Relaxed crystal structures

AlCrV2O6 (R3), relaxed in HSE06:
{"group": "R3", "cell": {"a": 4.941, "c": 13.559}, "sites": [["V", "3a", 0, 0, 0.349], ["V", "3a", 0, 0, 0.6465], ["Al", "3a", 0, 0, 0.1481], ["Cr", "3a", 0, 0, 0.8456], ["O", "9b", 0.299, -0.0011, 0.2449], ["O", "9b", 0.6809, -0.0168, 0.7501]]}

FeAl2VO6 (R3), relaxed in HSE06:
{"group": "R3", "cell": {"a": 4.884, "c": 13.472}, "sites": [["Fe", "3a", 0, 0, 0.354], ["V", "3a", 0, 0, 0.6438], ["Al", "3a", 0, 0, 0.1495], ["Al", "3a", 0, 0, 0.8468], ["O", "9b", 0.3128, 0.0111, 0.2417], ["O", "9b", 0.6873, -0.016, 0.7497]]}

Mg7Ni4V3O16 (P2/m), relaxed in HSE06:
{"group": "P2/m", "cell": {"a": 5.913, "b": 8.44, "c": 5.869, "beta": 89.68}, "sites": [["V", "1g", 0.5, 0, 0.5], ["V", "1b", 0, 0.5, 0], ["V", "1d", 0.5, 0, 0], ["Mg", "1c", 0, 0, 0.5], ["Mg", "1e", 0.5, 0.5, 0], ["Mg", "1f", 0, 0.5, 0.5], ["Mg", "4o", 0.249, 0.249, 0.7496], ["Ni", "4o", 0.25, 0.251, 0.251], ["O", "2i", 0, 0.2707, 0], ["O", "2l", 0.5, 0.2332, 0.5], ["O", "2j", 0.5, 0.2495, 0], ["O", "2k", 0, 0.2481, 0.5], ["O", "2m", 0.2658, 0, 0.2513], ["O", "2m", 0.2679, 0, 0.746], ["O", "2n", 0.2324, 0.5, 0.2331], ["O", "2n", 0.2258, 0.5, 0.7741]]}

Mg7Ni4V4O17 (P-1), relaxed in HSE06:
{"group": "P-1", "cell": {"a": 5.118, "b": 7.79, "c": 8.892, "alpha": 67.98, "beta": 84.53, "gamma": 70.82}, "sites": [["Mg", "1a", 0, 0, 0], ["Mg", "2i", 0.5452, 0.8849, 0.1804], ["Ni", "2i", 0.0585, 0.7684, 0.3485], ["Mg", "2i", 0.5889, 0.6414, 0.5358], ["Ni", "2i", 0.1246, 0.5317, 0.7048], ["Mg", "2i", 0.6392, 0.4134, 0.8837], ["V", "2i", 0.1792, 0.2856, 0.0665], ["V", "2i", 0.2354, 0.0566, 0.418], ["O", "1g", 0, 0.5, 0.5], ["O", "2i", 0.5273, 0.385, 0.6765], ["O", "2i", 0.0535, 0.2598, 0.8569], ["O", "2i", 0.5668, 0.1539, 0.0173], ["O", "2i", 0.1444, 0.0308, 0.208], ["O", "2i", 0.6468, 0.8989, 0.3988], ["O", "2i", 0.171, 0.8027, 0.5425], ["O", "2i", 0.7341, 0.6778, 0.7304], ["O", "2i", 0.2235, 0.541, 0.9266]]}

Mg7Ni4V4O17 (P1), relaxed in HSE06:
{"group": "P1", "cell": {"a": 5.126, "b": 6.618, "c": 9.827, "alpha": 101.51, "beta": 95.19, "gamma": 104.75}, "sites": [["Mg", "1a", 0, 0, 0], ["Mg", "1a", 0.0551, 0.8152, 0.693], ["Mg", "1a", 0.1121, 0.6426, 0.3933], ["Mg", "1a", 0.428, 0.7725, 0.9338], ["Mg", "1a", 0.5322, 0.4184, 0.3332], ["Mg", "1a", 0.6419, 0.0426, 0.7537], ["Mg", "1a", 0.8795, 0.3685, 0.5739], ["Ni", "1a", 0.1758, 0.4809, 0.1114], ["Ni", "1a", 0.356, 0.9357, 0.2189], ["Ni", "1a", 0.5929, 0.2466, 0.0511], ["Ni", "1a", 0.9363, 0.1694, 0.2777], ["V", "1a", 0.2359, 0.2961, 0.8075], ["V", "1a", 0.2952, 0.1372, 0.5184], ["V", "1a", 0.6983, 0.8741, 0.4562], ["V", "1a", 0.8247, 0.5393, 0.8775], ["O", "1a", 0.037, 0.931, 0.3623], ["O", "1a", 0.1006, 0.7289, 0.0363], ["O", "1a", 0.1129, 0.5518, 0.7582], ["O", "1a", 0.1961, 0.3702, 0.4543], ["O", "1a", 0.2675, 0.2082, 0.1637], ["O", "1a", 0.321, 0.0328, 0.8648], ["O", "1a", 0.3897, 0.881, 0.5689], ["O", "1a", 0.4297, 0.6833, 0.2921], ["O", "1a", 0.4886, 0.4887, 0.9683], ["O", "1a", 0.554, 0.3111, 0.6996], ["O", "1a", 0.6128, 0.1474, 0.4045], ["O", "1a", 0.668, 0.989, 0.1033], ["O", "1a", 0.754, 0.8058, 0.8252], ["O", "1a", 0.8089, 0.6296, 0.5083], ["O", "1a", 0.8589, 0.4276, 0.2239], ["O", "1a", 0.9252, 0.2712, 0.923], ["O", "1a", 0.9703, 0.092, 0.6361]]}

Mg7Ni4V4O17 (P-1), relaxed in HSE06:
{"group": "P-1", "cell": {"a": 5.13, "b": 5.125, "c": 12.202, "alpha": 81.47, "beta": 86.37, "gamma": 99.47}, "sites": [["Mg", "1a", 0, 0, 0], ["Mg", "2i", 0.5276, 0.2324, 0.0596], ["V", "2i", 0.0635, 0.4796, 0.1188], ["V", "2i", 0.113, 0.933, 0.2354], ["Mg", "2i", 0.642, 0.1765, 0.2932], ["Mg", "2i", 0.1891, 0.417, 0.3553], ["Ni", "2i", 0.7019, 0.6501, 0.4084], ["Ni", "2i", 0.2333, 0.8818, 0.4725], ["O", "1g", 0, 0.5, 0.5], ["O", "2i", 0.5255, 0.7295, 0.5593], ["O", "2i", 0.0626, 0.9718, 0.6198], ["O", "2i", 0.6068, 0.1943, 0.6707], ["O", "2i", 0.0917, 0.4392, 0.7352], ["O", "2i", 0.6638, 0.7094, 0.7913], ["O", "2i", 0.1538, 0.8834, 0.8509], ["O", "2i", 0.7255, 0.144, 0.9153], ["O", "2i", 0.2241, 0.3941, 0.9823]]}

GaCrV2O6 (R3), relaxed in HSE06:
{"group": "R3", "cell": {"a": 5.003, "c": 13.656}, "sites": [["V", "3a", 0, 0, 0.35], ["V", "3a", 0, 0, 0.6495], ["Ga", "3a", 0, 0, 0.1465], ["Cr", "3a", 0, 0, 0.85], ["O", "9b", 0.3075, 0.0042, 0.251], ["O", "9b", 0.694, -0.0028, 0.7531]]}

ScCrV2O6 (R3), relaxed in HSE06:
{"group": "R3", "cell": {"a": 5.087, "c": 13.817}, "sites": [["V", "3a", 0, 0, 0.351], ["V", "3a", 0, 0, 0.6513], ["Sc", "3a", 0, 0, 0.1445], ["Cr", "3a", 0, 0, 0.8524], ["O", "9b", 0.3127, 0.0092, 0.2551], ["O", "9b", 0.7153, 0.0189, 0.7541]]}

AlCrV2O6 (Ibca), relaxed in HSE06:
{"group": "Ibca", "cell": {"a": 9.165, "b": 9.218, "c": 9.275}, "sites": [["Cr", "8b", 0.25, 0.25, 0.25], ["Al", "8c", 0.9663, 0, 0.25], ["V", "8d", 0.25, 0.9669, 0], ["V", "8e", 0, 0.25, 0.9682], ["O", "16f", 0.3961, 0.1486, 0.3763], ["O", "16f", 0.3832, 0.3948, 0.1581], ["O", "16f", 0.1529, 0.3813, 0.3873]]}
